Relaxed structures: P-3m1 MgO2H2(0001) on P4mm BaTiO3(110)

8 cells of MgO2H2(0001) on 3 of BaTiO3(110), with [1-100] along [1-10]; the film is strained by +4.1% and −2.9% in the plane and +0.2% along its normal. The learned potential PET-MAD placed the film on the substrate, for up to three pairs of terminations. DFT then relaxed up to 6 Å on each side of the interface, with the rest of the substrate held and the rest of the film rigid, and the same atoms of each slab alone.

The interface (21 Ba, 64 H, 32 Mg, 127 O and 21 Ti atoms), relaxed in r2SCAN+rVV10:
265
Lattice="0 5.6231 0 -12.1137 0 0 0 0 51.84" pbc="T T F"
O -10.14 1.396 6.752
O -6.103 1.396 6.752
O -2.065 1.396 6.752
Ba -8.078 5.618 7.773
Ba -4.04 5.618 7.773
Ba -0.002 5.618 7.773
O -8.149 2.929 7.935
O -4.111 2.929 7.935
O -0.073 2.929 7.935
Ti -10.055 2.592 8.016
Ti -6.017 2.592 8.016
Ti -1.979 2.592 8.016
O -10.158 4.353 9.258
O -6.12 4.353 9.258
O -2.082 4.353 9.258
O -10.129 1.456 9.422
O -6.091 1.456 9.422
O -2.053 1.456 9.422
Ti -10.01 5.542 10.728
Ti -5.972 5.542 10.728
Ti -1.934 5.542 10.728
O -8.167 5.612 10.726
O -4.129 5.612 10.726
O -0.091 5.612 10.726
Ba -12.098 2.79 10.772
Ba -8.06 2.79 10.772
Ba -4.022 2.79 10.772
O -10.139 1.406 12.154
O -6.101 1.406 12.154
O -2.063 1.406 12.154
O -10.139 4.217 12.154
O -6.101 4.217 12.154
O -2.063 4.217 12.154
Ba -12.101 0 13.56
Ba -8.063 0 13.56
Ba -4.025 0 13.56
Ti -10.026 2.812 13.56
O -8.161 2.812 13.56
Ti -5.989 2.812 13.56
O -4.123 2.812 13.56
Ti -1.951 2.812 13.56
O -0.085 2.812 13.56
O -10.139 1.406 14.966
O -6.101 1.406 14.966
O -2.063 1.406 14.966
O -10.139 4.217 14.966
O -6.101 4.217 14.966
O -2.063 4.217 14.966
Ti -10.026 0 16.372
O -8.161 0 16.372
Ti -5.989 0 16.372
O -4.123 0 16.372
Ti -1.951 0 16.372
O -0.085 0 16.372
Ba -12.101 2.812 16.372
Ba -8.063 2.812 16.372
Ba -4.025 2.812 16.372
O -10.139 1.406 17.777
O -6.101 1.406 17.777
O -2.063 1.406 17.777
O -10.139 4.217 17.777
O -6.101 4.217 17.777
O -2.063 4.217 17.777
Ba -12.101 0 19.183
Ba -8.063 0 19.183
Ba -4.025 0 19.183
Ti -10.026 2.812 19.183
O -8.161 2.812 19.183
Ti -5.989 2.812 19.183
O -4.123 2.812 19.183
Ti -1.951 2.812 19.183
O -0.085 2.812 19.183
O -10.147 1.453 20.549
O -6.107 1.447 20.567
O -2.072 1.446 20.561
O -10.138 4.241 20.635
O -6.097 4.244 20.62
O -2.066 4.24 20.64
Ba -8.064 2.829 21.945
O -8.188 0.027 22.021
O -4.142 0.033 22.033
O -0.088 0.04 21.956
Ba -12.096 2.833 21.955
Ba -4.031 2.831 21.957
Ti -10.036 5.579 22.034
Ti -5.975 5.58 22.009
Ti -1.897 5.587 22.029
O -6.112 1.502 23.311
O -2.055 1.53 23.277
O -10.106 1.556 23.256
O -10.205 4.444 23.541
O -6.141 4.407 23.499
O -2.062 4.414 23.544
Ti -10.07 2.696 24.628
Ti -1.926 2.702 24.623
Ti -6.031 2.687 24.663
O -8.168 3.002 24.743
O -4.169 2.989 24.739
O -0.061 2.949 24.849
Ba -8.106 0.047 24.983
Ba -4.05 0.055 25.002
Ba -0.043 0.01 25.803
O -10.082 1.525 25.96
O -6.14 1.518 26.014
O -2.178 1.59 25.977
H -0.065 2.955 27.214
H -9.153 2.886 27.324
H -3.099 2.892 27.308
H -10.3 0.842 27.429
H -5.059 0.852 27.449
H -1.94 0.867 27.415
H -6.144 2.8 27.397
H -7.239 0.864 27.46
O -0.075 3.246 28.131
O -10.704 0.408 28.21
O -1.559 0.409 28.194
O -7.646 0.454 28.236
O -4.629 0.451 28.219
O -9.151 3.187 28.238
O -3.122 3.193 28.223
O -6.14 3.165 28.292
Mg -10.66 4.16 29.206
Mg -7.638 4.162 29.206
Mg -4.635 4.163 29.195
Mg -1.613 4.162 29.193
Mg -9.148 1.358 29.345
Mg -3.125 1.361 29.323
Mg -0.078 1.362 29.278
Mg -6.136 1.349 29.461
O -0.082 5.095 30.231
O -10.695 2.318 30.317
O -1.58 2.318 30.305
O -9.151 5.1 30.271
O -6.134 5.082 30.32
O -3.122 5.104 30.255
O -7.667 2.309 30.403
O -4.602 2.309 30.392
H -9.075 5.037 31.228
H -3.194 5.05 31.212
H -0.086 5.071 31.192
H -10.756 2.282 31.276
H -4.52 2.342 31.349
H -1.532 2.285 31.265
H -6.134 4.932 31.27
H -7.741 2.35 31.361
H -10.644 0.411 31.897
H -1.639 0.417 31.897
H -7.605 0.464 31.899
H -4.682 0.461 31.899
H -9.246 3.244 31.9
H -6.136 3.162 31.898
H -3.044 3.256 31.9
H -0.089 3.283 31.899
O -10.685 0.404 32.858
O -7.657 0.404 32.858
O -4.628 0.404 32.858
O -1.6 0.404 32.858
O -9.171 3.215 32.858
O -6.143 3.215 32.858
O -3.114 3.215 32.858
O -0.086 3.215 32.858
Mg -9.171 1.355 33.892
Mg -6.143 1.355 33.892
Mg -3.114 1.355 33.892
Mg -0.086 1.355 33.892
Mg -10.685 4.167 33.892
Mg -7.657 4.167 33.892
Mg -4.628 4.167 33.892
Mg -1.6 4.167 33.892
O -10.685 2.307 34.926
O -7.657 2.307 34.926
O -4.628 2.307 34.926
O -1.6 2.307 34.926
O -9.171 5.119 34.926
O -6.143 5.119 34.926
O -3.114 5.119 34.926
O -0.086 5.119 34.926
H -10.684 2.279 35.891
H -7.656 2.279 35.891
H -4.628 2.279 35.891
H -1.599 2.279 35.891
H -9.17 5.091 35.891
H -6.142 5.091 35.891
H -3.113 5.091 35.891
H -0.085 5.091 35.891
H -10.685 0.432 36.477
H -7.656 0.432 36.477
H -4.628 0.432 36.477
H -1.599 0.432 36.477
H -9.17 3.243 36.477
H -6.142 3.243 36.477
H -3.113 3.243 36.477
H -0.085 3.243 36.477
O -10.685 0.404 37.442
O -7.657 0.404 37.442
O -4.628 0.404 37.442
O -1.6 0.404 37.442
O -9.171 3.215 37.442
O -6.143 3.215 37.442
O -3.114 3.215 37.442
O -0.086 3.215 37.442
Mg -9.171 1.355 38.476
Mg -6.143 1.355 38.476
Mg -3.114 1.355 38.476
Mg -0.086 1.355 38.476
Mg -10.685 4.167 38.476
Mg -7.657 4.167 38.476
Mg -4.628 4.167 38.476
Mg -1.6 4.167 38.476
O -10.685 2.307 39.511
O -7.657 2.307 39.511
O -4.628 2.307 39.511
O -1.6 2.307 39.511
O -9.171 5.119 39.511
O -6.143 5.119 39.511
O -3.114 5.119 39.511
O -0.086 5.119 39.511
H -10.684 2.279 40.475
H -7.656 2.279 40.475
H -4.628 2.279 40.475
H -1.599 2.279 40.475
H -9.17 5.091 40.475
H -6.142 5.091 40.475
H -3.113 5.091 40.475
H -0.085 5.091 40.475
H -10.683 0.442 41.111
H -7.654 0.442 41.111
H -4.626 0.442 41.111
H -1.598 0.442 41.111
H -9.169 3.253 41.111
H -6.14 3.253 41.111
H -3.112 3.253 41.111
H -0.083 3.253 41.111
O -10.679 0.401 42.069
O -7.651 0.401 42.069
O -4.622 0.401 42.069
O -1.594 0.401 42.069
O -9.165 3.213 42.069
O -6.136 3.213 42.069
O -3.108 3.213 42.069
O -0.08 3.213 42.069
Mg -9.167 1.355 43.112
Mg -6.139 1.355 43.112
Mg -3.11 1.355 43.112
Mg -0.082 1.355 43.112
Mg -10.681 4.166 43.112
Mg -7.653 4.166 43.112
Mg -4.624 4.166 43.112
Mg -1.596 4.166 43.112
O -10.681 2.314 44.132
O -7.652 2.314 44.132
O -4.624 2.314 44.132
O -1.596 2.314 44.132
O -9.167 5.126 44.132
O -6.138 5.126 44.132
O -3.11 5.126 44.132
O -0.081 5.126 44.132
H -10.675 2.271 45.086
H -7.647 2.271 45.086
H -4.618 2.271 45.086
H -1.59 2.271 45.086
H -9.161 5.082 45.086
H -6.133 5.082 45.086
H -3.104 5.082 45.086
H -0.076 5.082 45.086

The strained slab of P-3m1 MgO2H2(0001) alone (64 H, 32 Mg and 64 O atoms), relaxed in r2SCAN+rVV10:
160
Lattice="0 5.6231 0 -12.1137 0 0 0 0 32" pbc="T T F"
H -10.687 0.421 7.098
H -7.659 0.421 7.098
H -4.63 0.421 7.098
H -1.602 0.421 7.098
H -9.173 3.233 7.098
H -6.144 3.233 7.098
H -3.116 3.233 7.098
H -0.087 3.233 7.098
O -10.688 0.383 8.053
O -7.66 0.383 8.053
O -4.632 0.383 8.053
O -1.603 0.383 8.053
O -9.174 3.194 8.053
O -6.146 3.194 8.053
O -3.117 3.194 8.053
O -0.089 3.194 8.053
Mg -9.174 1.34 9.081
Mg -6.146 1.34 9.081
Mg -3.117 1.34 9.081
Mg -0.089 1.34 9.081
Mg -10.689 4.152 9.081
Mg -7.66 4.152 9.081
Mg -4.632 4.152 9.081
Mg -1.603 4.152 9.081
O -10.689 2.291 10.12
O -7.66 2.291 10.12
O -4.632 2.291 10.12
O -1.603 2.291 10.12
O -9.174 5.103 10.12
O -6.146 5.103 10.12
O -3.117 5.103 10.12
O -0.089 5.103 10.12
H -10.688 2.259 11.081
H -7.659 2.259 11.081
H -4.631 2.259 11.081
H -1.602 2.259 11.081
H -9.174 5.071 11.081
H -6.145 5.071 11.081
H -3.117 5.071 11.081
H -0.088 5.071 11.081
H -10.687 0.425 11.711
H -7.659 0.425 11.711
H -4.63 0.425 11.711
H -1.602 0.425 11.711
H -9.173 3.236 11.711
H -6.145 3.236 11.711
H -3.116 3.236 11.711
H -0.088 3.236 11.711
O -10.687 0.394 12.672
O -7.659 0.394 12.672
O -4.63 0.394 12.672
O -1.602 0.394 12.672
O -9.173 3.206 12.672
O -6.145 3.206 12.672
O -3.116 3.206 12.672
O -0.088 3.206 12.672
Mg -9.173 1.346 13.706
Mg -6.145 1.346 13.706
Mg -3.116 1.346 13.706
Mg -0.088 1.346 13.706
Mg -10.687 4.157 13.706
Mg -7.659 4.157 13.706
Mg -4.63 4.157 13.706
Mg -1.602 4.157 13.706
O -10.687 2.297 14.741
O -7.659 2.297 14.741
O -4.63 2.297 14.741
O -1.602 2.297 14.741
O -9.173 5.109 14.741
O -6.145 5.109 14.741
O -3.116 5.109 14.741
O -0.088 5.109 14.741
H -10.687 2.27 15.705
H -7.658 2.27 15.705
H -4.63 2.27 15.705
H -1.601 2.27 15.705
H -9.172 5.081 15.705
H -6.144 5.081 15.705
H -3.115 5.081 15.705
H -0.087 5.081 15.705
H -10.687 0.422 16.291
H -7.658 0.422 16.291
H -4.63 0.422 16.291
H -1.601 0.422 16.291
H -9.172 3.234 16.291
H -6.144 3.234 16.291
H -3.116 3.234 16.291
H -0.087 3.234 16.291
O -10.687 0.394 17.256
O -7.659 0.394 17.256
O -4.63 0.394 17.256
O -1.602 0.394 17.256
O -9.173 3.206 17.256
O -6.145 3.206 17.256
O -3.116 3.206 17.256
O -0.088 3.206 17.256
Mg -9.173 1.346 18.291
Mg -6.145 1.346 18.291
Mg -3.116 1.346 18.291
Mg -0.088 1.346 18.291
Mg -10.687 4.157 18.291
Mg -7.659 4.157 18.291
Mg -4.63 4.157 18.291
Mg -1.602 4.157 18.291
O -10.687 2.297 19.325
O -7.659 2.297 19.325
O -4.63 2.297 19.325
O -1.602 2.297 19.325
O -9.173 5.109 19.325
O -6.145 5.109 19.325
O -3.116 5.109 19.325
O -0.088 5.109 19.325
H -10.687 2.27 20.29
H -7.658 2.27 20.29
H -4.63 2.27 20.29
H -1.601 2.27 20.29
H -9.172 5.081 20.29
H -6.144 5.081 20.29
H -3.115 5.081 20.29
H -0.087 5.081 20.29
H -10.685 0.432 20.925
H -7.657 0.432 20.925
H -4.628 0.432 20.925
H -1.6 0.432 20.925
H -9.171 3.244 20.925
H -6.142 3.244 20.925
H -3.114 3.244 20.925
H -0.085 3.244 20.925
O -10.681 0.391 21.883
O -7.653 0.391 21.883
O -4.624 0.391 21.883
O -1.596 0.391 21.883
O -9.167 3.203 21.883
O -6.138 3.203 21.883
O -3.11 3.203 21.883
O -0.082 3.203 21.883
Mg -9.169 1.345 22.926
Mg -6.141 1.345 22.926
Mg -3.112 1.345 22.926
Mg -0.084 1.345 22.926
Mg -10.683 4.157 22.926
Mg -7.655 4.157 22.926
Mg -4.626 4.157 22.926
Mg -1.598 4.157 22.926
O -10.683 2.304 23.946
O -7.654 2.304 23.946
O -4.626 2.304 23.946
O -1.598 2.304 23.946
O -9.169 5.116 23.946
O -6.14 5.116 23.946
O -3.112 5.116 23.946
O -0.083 5.116 23.946
H -10.677 2.261 24.901
H -7.649 2.261 24.901
H -4.62 2.261 24.901
H -1.592 2.261 24.901
H -9.163 5.073 24.901
H -6.134 5.073 24.901
H -3.106 5.073 24.901
H -0.078 5.073 24.901
